Relaxed surfaces of CuMgZr2 (P4/mmm)

Miller indices refer to the conventional cell with roughly a = 3.2 Å, c = 8.0 Å. A slab's termination, or an adsorbate's site, needn't be the most stable one. Unless it was free, the lattice is the bulk crystal's, which may come from another functional.

A (001) slab (2 Cu, 2 Mg and 4 Zr atoms), relaxed in RPBE with the first 4 atoms held:
8
Lattice="3.092 0 0 0 3.092 0 0 0 29.6597" pbc="T T F"
Zr 1.546 1.546 11.205
Mg 0 0 13.622
Zr 1.546 1.546 16.038
Cu 0 0 17.891
Zr 1.546 1.546 7.543
Cu 0 0 9.348
Zr 1.546 1.546 19.736
Mg 0 0 22.015

A (001) slab with CO added as an adsorbate (1 C, 8 Cu, 8 Mg, 1 O and 16 Zr atoms), relaxed in RPBE with the first 24 atoms held:
34
Lattice="6.1841 0 0 0 6.1841 0 0 0 29.6597" pbc="T T F"
Mg 0 0 6.394
Mg 3.092 0 6.394
Mg 0 3.092 6.394
Mg 3.092 3.092 6.394
Zr 1.546 1.546 8.673
Zr 4.638 1.546 8.673
Zr 1.546 4.638 8.673
Zr 4.638 4.638 8.673
Cu 0 0 10.519
Cu 3.092 0 10.519
Cu 0 3.092 10.519
Cu 3.092 3.092 10.519
Zr 1.546 1.546 12.372
Zr 4.638 1.546 12.372
Zr 1.546 4.638 12.372
Zr 4.638 4.638 12.372
Mg 0 0 14.788
Mg 3.092 0 14.788
Mg 0 3.092 14.788
Mg 3.092 3.092 14.788
Zr 1.546 1.546 17.205
Zr 4.638 1.546 17.205
Zr 1.546 4.638 17.205
Zr 4.638 4.638 17.205
Cu 3.092 3.249 19.059
Cu 0 3.272 19.119
Cu 0 6.033 19.051
Cu 3.092 6.079 19.109
Zr 1.534 1.562 20.684
Zr 4.65 1.562 20.684
Zr 1.535 4.682 21.015
Zr 4.649 4.682 21.015
C 0 0.188 21.602
O 0 5.162 22.4

A (001) slab with CO added as an adsorbate (1 C, 8 Cu, 8 Mg, 1 O and 16 Zr atoms), relaxed in RPBE with the first 24 atoms held:
34
Lattice="6.1841 0 0 0 6.1841 0 0 0 29.6597" pbc="T T F"
Mg 0 0 6.394
Mg 3.092 0 6.394
Mg 0 3.092 6.394
Mg 3.092 3.092 6.394
Zr 1.546 1.546 8.673
Zr 4.638 1.546 8.673
Zr 1.546 4.638 8.673
Zr 4.638 4.638 8.673
Cu 0 0 10.519
Cu 3.092 0 10.519
Cu 0 3.092 10.519
Cu 3.092 3.092 10.519
Zr 1.546 1.546 12.372
Zr 4.638 1.546 12.372
Zr 1.546 4.638 12.372
Zr 4.638 4.638 12.372
Mg 0 0 14.788
Mg 3.092 0 14.788
Mg 0 3.092 14.788
Mg 3.092 3.092 14.788
Zr 1.546 1.546 17.205
Zr 4.638 1.546 17.205
Zr 1.546 4.638 17.205
Zr 4.638 4.638 17.205
Cu 6.144 6.144 18.888
Cu 3.154 3.154 18.992
Cu 6.125 3.125 19.15
Cu 3.125 6.125 19.15
Zr 4.922 1.299 20.851
Zr 1.779 1.779 20.938
Zr 1.299 4.922 20.851
Zr 4.418 4.418 20.997
C 0.515 0.515 22.037
O 5.721 5.721 22.188
